Relaxed structures from a DFT study of CF3C(O)O adsorbed on Ir(111)

They can include metastable forms and reference structures, such as a clean host or a free molecule. Learned potentials proposed many of the starting structures, and made any amorphous part.

A slab (C2F3Ir96O2), relaxed in rev-vdW-DF2 with the first 64 atoms held:
103
Lattice="10.9144 0 0 -5.4572 9.4522 0 0 0 30" pbc="T T F"
Ir 1.364 0.788 6
Ir 4.093 0.788 6
Ir 6.822 0.788 6
Ir 9.55 0.788 6
Ir 0 3.151 6
Ir 2.729 3.151 6
Ir 5.457 3.151 6
Ir 8.186 3.151 6
Ir -1.364 5.514 6
Ir 1.364 5.514 6
Ir 4.093 5.514 6
Ir 6.822 5.514 6
Ir -2.729 7.877 6
Ir 0 7.877 6
Ir 2.729 7.877 6
Ir 5.457 7.877 6
Ir 0 0 8.228
Ir 2.729 0 8.228
Ir 5.457 0 8.228
Ir 8.186 0 8.228
Ir -1.364 2.363 8.228
Ir 1.364 2.363 8.228
Ir 4.093 2.363 8.228
Ir 6.822 2.363 8.228
Ir -2.729 4.726 8.228
Ir 0 4.726 8.228
Ir 2.729 4.726 8.228
Ir 5.457 4.726 8.228
Ir -4.093 7.089 8.228
Ir -1.364 7.089 8.228
Ir 1.364 7.089 8.228
Ir 4.093 7.089 8.228
Ir 0 1.575 10.456
Ir 2.729 1.575 10.456
Ir 5.457 1.575 10.456
Ir 8.186 1.575 10.456
Ir -1.364 3.938 10.456
Ir 1.364 3.938 10.456
Ir 4.093 3.938 10.456
Ir 6.822 3.938 10.456
Ir -2.729 6.301 10.456
Ir 0 6.301 10.456
Ir 2.729 6.301 10.456
Ir 5.457 6.301 10.456
Ir -4.093 8.665 10.456
Ir -1.364 8.665 10.456
Ir 1.364 8.665 10.456
Ir 4.093 8.665 10.456
Ir 1.364 0.788 12.684
Ir 4.093 0.788 12.684
Ir 6.822 0.788 12.684
Ir 9.55 0.788 12.684
Ir 0 3.151 12.684
Ir 2.729 3.151 12.684
Ir 5.457 3.151 12.684
Ir 8.186 3.151 12.684
Ir -1.364 5.514 12.684
Ir 1.364 5.514 12.684
Ir 4.093 5.514 12.684
Ir 6.822 5.514 12.684
Ir -2.729 7.877 12.684
Ir 0 7.877 12.684
Ir 2.729 7.877 12.684
Ir 5.457 7.877 12.684
Ir 2.735 0.018 14.93
Ir 5.46 0.001 14.901
Ir -1.36 2.362 14.893
Ir 1.368 2.361 14.925
Ir 4.084 2.355 14.918
Ir 6.824 2.361 14.896
Ir -2.719 4.726 14.895
Ir 0.021 4.714 14.933
Ir 2.723 4.715 14.919
Ir 5.459 4.721 14.89
Ir -4.083 7.092 14.892
Ir -1.358 7.088 14.899
Ir 1.371 7.085 14.899
Ir 4.097 7.085 14.896
Ir 2.731 9.448 14.897
Ir -5.45 9.451 14.893
Ir -0.033 1.546 17.065
Ir 2.744 1.559 17.145
Ir 5.491 1.568 17.08
Ir 8.194 1.568 17.079
Ir -1.373 3.929 17.078
Ir 1.371 3.942 17.146
Ir 6.839 3.935 17.078
Ir 4.147 3.954 17.061
Ir -2.717 6.297 17.079
Ir 0.008 6.311 17.08
Ir 2.75 6.312 17.076
Ir 5.475 6.298 17.079
Ir -4.091 8.645 17.075
Ir -1.342 8.645 17.081
Ir 1.376 8.658 17.084
Ir 4.103 8.653 17.081
O 2.644 1.769 19.242
O 1.501 3.747 19.241
C 2.071 2.757 19.78
C 2.027 2.762 21.333
F 0.766 2.49 21.737
F 2.377 3.971 21.807
F 2.85 1.841 21.852

A slab (C2F3Ir96O2), relaxed in rev-vdW-DF2 with the first 64 atoms held:
103
Lattice="10.9144 0 0 -5.4572 9.4522 0 0 0 30" pbc="T T F"
Ir 1.364 0.788 6
Ir 4.093 0.788 6
Ir 6.822 0.788 6
Ir 9.55 0.788 6
Ir 0 3.151 6
Ir 2.729 3.151 6
Ir 5.457 3.151 6
Ir 8.186 3.151 6
Ir -1.364 5.514 6
Ir 1.364 5.514 6
Ir 4.093 5.514 6
Ir 6.822 5.514 6
Ir -2.729 7.877 6
Ir 0 7.877 6
Ir 2.729 7.877 6
Ir 5.457 7.877 6
Ir 0 0 8.228
Ir 2.729 0 8.228
Ir 5.457 0 8.228
Ir 8.186 0 8.228
Ir -1.364 2.363 8.228
Ir 1.364 2.363 8.228
Ir 4.093 2.363 8.228
Ir 6.822 2.363 8.228
Ir -2.729 4.726 8.228
Ir 0 4.726 8.228
Ir 2.729 4.726 8.228
Ir 5.457 4.726 8.228
Ir -4.093 7.089 8.228
Ir -1.364 7.089 8.228
Ir 1.364 7.089 8.228
Ir 4.093 7.089 8.228
Ir 0 1.575 10.456
Ir 2.729 1.575 10.456
Ir 5.457 1.575 10.456
Ir 8.186 1.575 10.456
Ir -1.364 3.938 10.456
Ir 1.364 3.938 10.456
Ir 4.093 3.938 10.456
Ir 6.822 3.938 10.456
Ir -2.729 6.301 10.456
Ir 0 6.301 10.456
Ir 2.729 6.301 10.456
Ir 5.457 6.301 10.456
Ir -4.093 8.665 10.456
Ir -1.364 8.665 10.456
Ir 1.364 8.665 10.456
Ir 4.093 8.665 10.456
Ir 1.364 0.788 12.684
Ir 4.093 0.788 12.684
Ir 6.822 0.788 12.684
Ir 9.55 0.788 12.684
Ir 0 3.151 12.684
Ir 2.729 3.151 12.684
Ir 5.457 3.151 12.684
Ir 8.186 3.151 12.684
Ir -1.364 5.514 12.684
Ir 1.364 5.514 12.684
Ir 4.093 5.514 12.684
Ir 6.822 5.514 12.684
Ir -2.729 7.877 12.684
Ir 0 7.877 12.684
Ir 2.729 7.877 12.684
Ir 5.457 7.877 12.684
Ir 0.006 0.017 14.931
Ir 8.192 0 14.9
Ir -1.347 2.355 14.918
Ir 1.37 2.36 14.925
Ir 4.096 2.362 14.893
Ir 6.826 2.361 14.897
Ir -2.721 4.722 14.894
Ir 0.015 4.715 14.918
Ir 2.717 4.712 14.931
Ir 5.455 4.726 14.893
Ir -4.093 7.091 14.894
Ir -1.36 7.086 14.897
Ir 1.367 7.084 14.9
Ir 4.096 7.087 14.894
Ir -2.727 9.45 14.893
Ir 0.006 9.449 14.897
Ir 2.787 1.542 17.065
Ir 0.007 1.562 17.141
Ir 5.473 1.569 17.081
Ir 8.177 1.566 17.08
Ir 1.379 3.939 17.141
Ir 4.125 3.93 17.078
Ir 6.828 3.935 17.078
Ir -1.395 3.956 17.064
Ir -2.722 6.298 17.078
Ir 0.004 6.314 17.08
Ir 2.744 6.309 17.08
Ir 5.466 6.296 17.077
Ir -4.07 8.641 17.078
Ir 4.094 8.647 17.08
Ir -1.351 8.654 17.081
Ir 1.379 8.656 17.082
O 0.121 1.762 19.24
O 1.263 3.741 19.24
C 0.699 2.748 19.779
C 0.768 2.707 21.33
F 1.895 2.049 21.692
F -0.287 2.06 21.846
F 0.812 3.944 21.846
